Relaxed crystal structures

Al2Hf12Ge26O74(AsO6)(AsO4) (P1), relaxed in r2SCAN:
{"group": "P1", "cell": {"a": 10.123, "b": 15.096, "c": 11.627, "alpha": 89.09, "beta": 83.62, "gamma": 102.25}, "sites": [["Al", "1a", 0.012, 0.0561, 0.0303], ["As", "1a", 0.8491, 0.8777, 0.1792], ["Al", "1a", 0.7105, 0.546, 0.5221], ["As", "1a", 0.5468, 0.3784, 0.6902], ["Hf", "1a", 0.7318, 0.9162, 0.453], ["Hf", "1a", 0.4451, 0.7766, 0.8914], ["Hf", "1a", 0.1546, 0.6317, 0.3137], ["Hf", "1a", 0.873, 0.4925, 0.7437], ["Hf", "1a", 0.5874, 0.3458, 0.1728], ["Hf", "1a", 0.2975, 0.2012, 0.6022], ["Hf", "1a", 0.5578, 0.7244, 0.6136], ["Hf", "1a", 0.269, 0.5827, 0.0419], ["Hf", "1a", 0.9801, 0.4416, 0.4711], ["Hf", "1a", 0.7014, 0.2935, 0.9023], ["Hf", "1a", 0.4101, 0.1533, 0.3251], ["Hf", "1a", 0.1253, 0.0118, 0.7651], ["Ge", "1a", 0.2473, 0.227, 0.1187], ["Ge", "1a", 0.9746, 0.0958, 0.5497], ["Ge", "1a", 0.6961, 0.9492, 0.9797], ["Ge", "1a", 0.404, 0.8128, 0.4086], ["Ge", "1a", 0.1181, 0.6739, 0.8351], ["Ge", "1a", 0.8291, 0.5247, 0.2592], ["Ge", "1a", 0.8577, 0.2234, 0.1146], ["Ge", "1a", 0.5708, 0.0919, 0.545], ["Ge", "1a", 0.2796, 0.9535, 0.9814], ["Ge", "1a", 0.9978, 0.8093, 0.3921], ["Ge", "1a", 0.7149, 0.6669, 0.8359], ["Ge", "1a", 0.438, 0.5314, 0.2658], ["Ge", "1a", 0.1455, 0.3849, 0.6942], ["Ge", "1a", 0.9939, 0.6992, 0.0977], ["Ge", "1a", 0.4185, 0.3966, 0.954], ["Ge", "1a", 0.1415, 0.2652, 0.3815], ["Ge", "1a", 0.862, 0.1165, 0.818], ["Ge", "1a", 0.5753, 0.9763, 0.234], ["Ge", "1a", 0.2917, 0.8397, 0.6711], ["Ge", "1a", 0.6086, 0.7006, 0.0993], ["Ge", "1a", 0.3066, 0.5535, 0.5267], ["Ge", "1a", 0.0212, 0.4025, 0.9579], ["Ge", "1a", 0.7407, 0.2565, 0.3776], ["Ge", "1a", 0.4541, 0.1139, 0.8081], ["Ge", "1a", 0.1578, 0.9799, 0.237], ["Ge", "1a", 0.8834, 0.8311, 0.6619], ["O", "1a", 0.9968, 0.9792, 0.1823], ["O", "1a", 0.7301, 0.8412, 0.6067], ["O", "1a", 0.4502, 0.6983, 0.0437], ["O", "1a", 0.1528, 0.5562, 0.468], ["O", "1a", 0.87, 0.4092, 0.895], ["O", "1a", 0.5857, 0.2665, 0.323], ["O", "1a", 0.3009, 0.1261, 0.7544], ["O", "1a", 0.0053, 0.0868, 0.8692], ["O", "1a", 0.7335, 0.9501, 0.27], ["O", "1a", 0.4379, 0.8103, 0.7173], ["O", "1a", 0.1445, 0.6683, 0.1379], ["O", "1a", 0.8567, 0.5167, 0.5722], ["O", "1a", 0.5703, 0.3722, 0.9968], ["O", "1a", 0.2895, 0.2348, 0.4277], ["O", "1a", 0.1276, 0.9794, 0.9419], ["O", "1a", 0.8524, 0.8415, 0.3373], ["O", "1a", 0.5661, 0.6945, 0.7915], ["O", "1a", 0.2878, 0.5572, 0.2163], ["O", "1a", 0.9956, 0.409, 0.6481], ["O", "1a", 0.7086, 0.2593, 0.0746], ["O", "1a", 0.4236, 0.1232, 0.5017], ["O", "1a", 0.851, 0.9404, 0.039], ["O", "1a", 0.5596, 0.803, 0.4594], ["O", "1a", 0.2708, 0.6628, 0.8926], ["O", "1a", 0.9854, 0.5179, 0.3148], ["O", "1a", 0.6948, 0.3732, 0.7463], ["O", "1a", 0.4072, 0.2304, 0.1749], ["O", "1a", 0.1284, 0.0901, 0.6082], ["O", "1a", 0.2829, 0.3087, 0.0039], ["O", "1a", 0.0022, 0.1835, 0.4457], ["O", "1a", 0.7218, 0.0308, 0.8685], ["O", "1a", 0.4401, 0.8909, 0.2922], ["O", "1a", 0.1492, 0.7558, 0.723], ["O", "1a", 0.8564, 0.6159, 0.157], ["O", "1a", 0.5734, 0.4615, 0.5917], ["O", "1a", 0.8463, 0.2234, 0.2658], ["O", "1a", 0.5587, 0.0801, 0.6948], ["O", "1a", 0.277, 0.9542, 0.131], ["O", "1a", 0.9846, 0.8041, 0.5419], ["O", "1a", 0.7193, 0.6755, 0.9855], ["O", "1a", 0.4226, 0.5281, 0.4159], ["O", "1a", 0.1414, 0.3871, 0.844], ["O", "1a", 0.0091, 0.7048, 0.9472], ["O", "1a", 0.7153, 0.5372, 0.3746], ["O", "1a", 0.4313, 0.3964, 0.7998], ["O", "1a", 0.1484, 0.2667, 0.2316], ["O", "1a", 0.8659, 0.1175, 0.6674], ["O", "1a", 0.5779, 0.9768, 0.0852], ["O", "1a", 0.3026, 0.8502, 0.5208], ["O", "1a", 0.8562, 0.7435, 0.7661], ["O", "1a", 0.5742, 0.6199, 0.213], ["O", "1a", 0.283, 0.4691, 0.6351], ["O", "1a", 0.9932, 0.312, 0.058], ["O", "1a", 0.7101, 0.1771, 0.4932], ["O", "1a", 0.4215, 0.0354, 0.923], ["O", "1a", 0.1377, 0.894, 0.3436], ["O", "1a", 0.1671, 0.1244, 0.0709], ["O", "1a", 0.9015, 0.9968, 0.4864], ["O", "1a", 0.6233, 0.8483, 0.9224], ["O", "1a", 0.3182, 0.7142, 0.3542], ["O", "1a", 0.0402, 0.5735, 0.7788], ["O", "1a", 0.7631, 0.4265, 0.1893], ["O", "1a", 0.4805, 0.2809, 0.6314], ["O", "1a", 0.8799, 0.1185, 0.0719], ["O", "1a", 0.5976, 0.9902, 0.4896], ["O", "1a", 0.3108, 0.849, 0.9406], ["O", "1a", 0.0144, 0.704, 0.3479], ["O", "1a", 0.7324, 0.5587, 0.8019], ["O", "1a", 0.4644, 0.4276, 0.2184], ["O", "1a", 0.176, 0.2805, 0.6532], ["O", "1a", 0.9698, 0.8101, 0.1345], ["O", "1a", 0.6804, 0.6485, 0.5678], ["O", "1a", 0.3932, 0.5027, 0.99], ["O", "1a", 0.1209, 0.3702, 0.4271], ["O", "1a", 0.8375, 0.2223, 0.8561], ["O", "1a", 0.5452, 0.0796, 0.2793], ["O", "1a", 0.2665, 0.9422, 0.7231], ["O", "1a", 0.6897, 0.8027, 0.1619], ["O", "1a", 0.3758, 0.6543, 0.5865], ["O", "1a", 0.094, 0.5018, 0.0214], ["O", "1a", 0.8172, 0.357, 0.4336], ["O", "1a", 0.5354, 0.2149, 0.8604], ["O", "1a", 0.2312, 0.0778, 0.3015], ["O", "1a", 0.9623, 0.9293, 0.7223]]}

Hf7Ge16SiO48 (P2), relaxed in HSE06:
{"group": "P2", "cell": {"a": 10.136, "b": 9.176, "c": 11.27, "beta": 109.6}, "sites": [["Si", "1a", 0, 0.1046, 0], ["Hf", "1b", 0, 0.1059, 0.5], ["Hf", "1c", 0.5, 0.6075, 0], ["Hf", "1d", 0.5, 0.6072, 0.5], ["Hf", "2e", -0.0026, 0.8971, 0.2393], ["Hf", "2e", 0.4964, 0.3946, 0.2468], ["Ge", "2e", 0.1929, 0.3984, 0.0005], ["Ge", "2e", 0.201, 0.4218, 0.5001], ["Ge", "2e", 0.2016, 0.5852, 0.2462], ["Ge", "2e", 0.1985, 0.5758, 0.7557], ["Ge", "2e", 0.7054, 0.9183, -0.004], ["Ge", "2e", 0.7061, 0.9203, 0.5079], ["Ge", "2e", 0.6989, 0.0783, 0.2508], ["Ge", "2e", 0.716, 0.0945, 0.7624], ["O", "2e", 0.0985, 0.0711, 0.1659], ["O", "2e", 0.1165, 0.0607, 0.6906], ["O", "2e", 0.1096, 0.9372, 0.4326], ["O", "2e", 0.1091, 0.9461, 0.9534], ["O", "2e", 0.6154, 0.5603, 0.1872], ["O", "2e", 0.6137, 0.5672, 0.6928], ["O", "2e", 0.6141, 0.4386, 0.4386], ["O", "2e", 0.6214, 0.4286, 0.9443], ["O", "2e", 0.1356, 0.4993, 0.3519], ["O", "2e", 0.1334, 0.4652, 0.8476], ["O", "2e", 0.1355, 0.5184, 0.6009], ["O", "2e", 0.1318, 0.5041, 0.0994], ["O", "2e", 0.637, 0.9854, 0.3556], ["O", "2e", 0.6328, 0.0019, 0.8511], ["O", "2e", 0.6512, 0.0246, 0.6109], ["O", "2e", 0.6391, 0.0015, 0.1026], ["O", "2e", 0.1259, 0.2218, 0.9875], ["O", "2e", 0.1444, 0.2437, 0.4906], ["O", "2e", 0.1469, 0.7647, 0.2318], ["O", "2e", 0.145, 0.7538, 0.7604], ["O", "2e", 0.6445, 0.7407, 0.9823], ["O", "2e", 0.6483, 0.7438, 0.5004], ["O", "2e", 0.6392, 0.2546, 0.2402], ["O", "2e", 0.6617, 0.2727, 0.7481]]}

Al2Hf12Ge26O74(AsO6)(AsO4) (P-1), relaxed in r2SCAN:
{"group": "P-1", "cell": {"a": 10.134, "b": 15.139, "c": 11.607, "alpha": 89.05, "beta": 83.46, "gamma": 102.32}, "sites": [["Al", "2i", 0.0853, 0.0942, 0.9238], ["As", "2i", 0.7739, 0.9848, 0.8754], ["Hf", "2i", 0.8054, 0.9533, 0.3431], ["Hf", "2i", 0.5172, 0.8116, 0.7838], ["Hf", "2i", 0.2284, 0.6683, 0.2065], ["Hf", "2i", 0.9436, 0.525, 0.6391], ["Hf", "2i", 0.6562, 0.3803, 0.0657], ["Hf", "2i", 0.3706, 0.2374, 0.4941], ["Ge", "2i", 0.3191, 0.2642, 0.008], ["Ge", "2i", 0.0427, 0.1318, 0.4463], ["Ge", "2i", 0.4768, 0.8485, 0.2989], ["Ge", "2i", 0.1903, 0.7074, 0.7269], ["Ge", "2i", 0.905, 0.5615, 0.1487], ["Ge", "2i", 0.6194, 0.4122, 0.5816], ["Ge", "2i", 0.9289, 0.2613, 0.009], ["Ge", "2i", 0.6389, 0.1263, 0.4386], ["Ge", "2i", 0.3503, 0.9899, 0.8701], ["Ge", "2i", 0.065, 0.8459, 0.2856], ["Ge", "2i", 0.7904, 0.7027, 0.7268], ["Ge", "2i", 0.5077, 0.5642, 0.156], ["Ge", "2i", 0.2176, 0.4192, 0.5856], ["O", "2i", 0.0779, 0.0197, 0.072], ["O", "2i", 0.8037, 0.8754, 0.4975], ["O", "2i", 0.5232, 0.7348, 0.9328], ["O", "2i", 0.2267, 0.5903, 0.3599], ["O", "2i", 0.9429, 0.4459, 0.7911], ["O", "2i", 0.6538, 0.2996, 0.2169], ["O", "2i", 0.3695, 0.1603, 0.647], ["O", "2i", 0.0776, 0.1233, 0.7622], ["O", "2i", 0.8022, 0.9859, 0.1657], ["O", "2i", 0.5086, 0.8451, 0.6084], ["O", "2i", 0.2197, 0.7036, 0.0318], ["O", "2i", 0.9309, 0.5542, 0.4621], ["O", "2i", 0.6416, 0.4083, 0.8908], ["O", "2i", 0.3564, 0.2651, 0.3174], ["O", "2i", 0.3533, 0.3529, 0.9036], ["O", "2i", 0.0682, 0.2222, 0.3459], ["O", "2i", 0.7923, 0.0675, 0.7712], ["O", "2i", 0.5079, 0.9269, 0.1826], ["O", "2i", 0.2225, 0.7868, 0.6113], ["O", "2i", 0.9356, 0.6491, 0.0442], ["O", "2i", 0.6445, 0.4967, 0.4733], ["O", "2i", 0.9145, 0.2593, 0.1609], ["O", "2i", 0.6259, 0.1142, 0.5891], ["O", "2i", 0.3463, 0.9912, 0.0236], ["O", "2i", 0.0695, 0.8509, 0.4349], ["O", "2i", 0.7898, 0.7091, 0.8757], ["O", "2i", 0.498, 0.566, 0.3064], ["O", "2i", 0.2093, 0.4178, 0.7358], ["O", "2i", 0.2458, 0.1635, 0.9523], ["O", "2i", 0.9726, 0.0346, 0.3797], ["O", "2i", 0.7006, 0.8916, 0.8116], ["O", "2i", 0.3943, 0.7486, 0.246], ["O", "2i", 0.1123, 0.6063, 0.6728], ["O", "2i", 0.8291, 0.4617, 0.0891], ["O", "2i", 0.5479, 0.3124, 0.5204], ["O", "2i", 0.9547, 0.1574, 0.9654], ["O", "2i", 0.6672, 0.0258, 0.3828], ["O", "2i", 0.3881, 0.8865, 0.8361], ["O", "2i", 0.0924, 0.7416, 0.2484], ["O", "2i", 0.8055, 0.5952, 0.6876], ["O", "2i", 0.5293, 0.4581, 0.1151], ["O", "2i", 0.2438, 0.315, 0.5414]]}
